Relaxed point defects in NiIrO4 (Cmmm)

Each is one defect in a periodic cell, named by the atoms that it adds and removes. Nearby atoms may have rearranged, and its site needn't be the most stable one. Unless it was free, the lattice is the bulk crystal's, which may come from another functional.

One O vacancy (Ir16Ni16O63, net moment 1.8 μB), relaxed in r2SCAN:
95
Lattice="6.1861 -6.4192 -6.1349 -6.1861 -6.4192 -6.1349 -6.1861 6.4192 -6.1349" pbc="T T T"
O -3.151 -7.636 -15.371
O -3.151 -5.202 -15.371
O -6.17 -4.474 -15.337
Ni -9.271 -3.213 -15.334
O -1.85 -9.626 -13.811
O -4.972 -6.419 -13.783
Ir -3.116 -6.419 -13.803
O -8.036 -3.207 -13.796
Ir -6.177 -3.214 -13.803
O -4.32 -3.215 -13.808
O -1.85 -3.213 -13.811
Ni -3.085 -9.632 -12.273
O -0.004 -8.402 -12.266
O -3.092 -7.652 -12.274
Ni -0.019 -6.419 -12.268
O -3.092 -5.186 -12.274
O -6.182 -4.441 -12.262
O -0.004 -4.437 -12.266
Ni -9.277 -3.21 -12.265
Ni -3.085 -3.206 -12.273
O -6.166 -1.97 -12.28
O -3.061 -1.231 -12.277
O -9.337 -1.217 -12.236
O -1.853 -9.643 -10.736
Ir 0 -9.641 -10.736
O -4.957 -6.419 -10.736
Ir -3.098 -6.419 -10.736
O -1.242 -6.419 -10.736
O 1.223 -6.419 -10.736
O -8.037 -3.185 -10.736
Ir -6.174 -3.205 -10.736
O -4.319 -3.2 -10.736
O -1.853 -3.195 -10.736
Ir 0 -3.198 -10.736
Ir -9.087 0 -10.736
O -7.279 0 -10.736
O -4.908 0 -10.736
Ir -3.047 0 -10.736
O -1.146 0 -10.736
O -0.004 -8.402 -9.206
O -3.092 -7.652 -9.199
O 3.075 -7.659 -9.208
Ni -0.019 -6.419 -9.204
O -3.092 -5.186 -9.199
O 3.075 -5.18 -9.208
O -6.182 -4.441 -9.21
O -0.004 -4.437 -9.206
Ni -9.277 -3.21 -9.208
Ni -3.085 -3.206 -9.199
O -6.166 -1.97 -9.193
O 0.016 -1.945 -9.202
O -3.061 -1.231 -9.195
Ni -6.132 0 -9.177
O -3.061 1.231 -9.195
O -6.166 1.97 -9.193
Ni -0.076 0 -9.117
O -4.972 -6.419 -7.69
Ir -3.116 -6.419 -7.669
O -1.25 -6.419 -7.651
O 1.227 -6.419 -7.677
Ir 3.081 -6.419 -7.676
Ir -6.177 -3.214 -7.669
O -4.32 -3.215 -7.665
O -1.85 -3.213 -7.661
Ir 0.009 -3.205 -7.668
O 1.866 -3.204 -7.673
O -7.436 0 -7.686
O -4.959 0 -7.661
Ir -3.105 0 -7.662
Ir -6.177 3.214 -7.669
O -4.32 3.215 -7.665
O -1.253 0 -7.611
Ni 0.054 -6.419 -6.16
O -3.151 -5.202 -6.101
O 3.125 -5.189 -6.142
O -6.17 -4.474 -6.135
O 0.02 -4.449 -6.145
Ni -3.091 -3.21 -6.13
O 0.004 -1.978 -6.127
O -3.111 -1.24 -6.129
Ni -0.007 0 -6.114
O -3.111 1.24 -6.129
O -6.17 4.474 -6.135
O -4.33 -3.214 -4.601
O -1.851 -3.234 -4.601
Ir 0.012 -3.215 -4.601
O 1.868 -3.22 -4.601
Ir -3.109 0 -4.601
O -1.252 0 -4.601
O -4.33 3.214 -4.601
Ni -3.091 -3.21 -3.073
O 0.004 -1.978 -3.075
Ni -0.007 0 -3.088
O -1.253 0 -1.592
Ni -0.076 0 -0.086
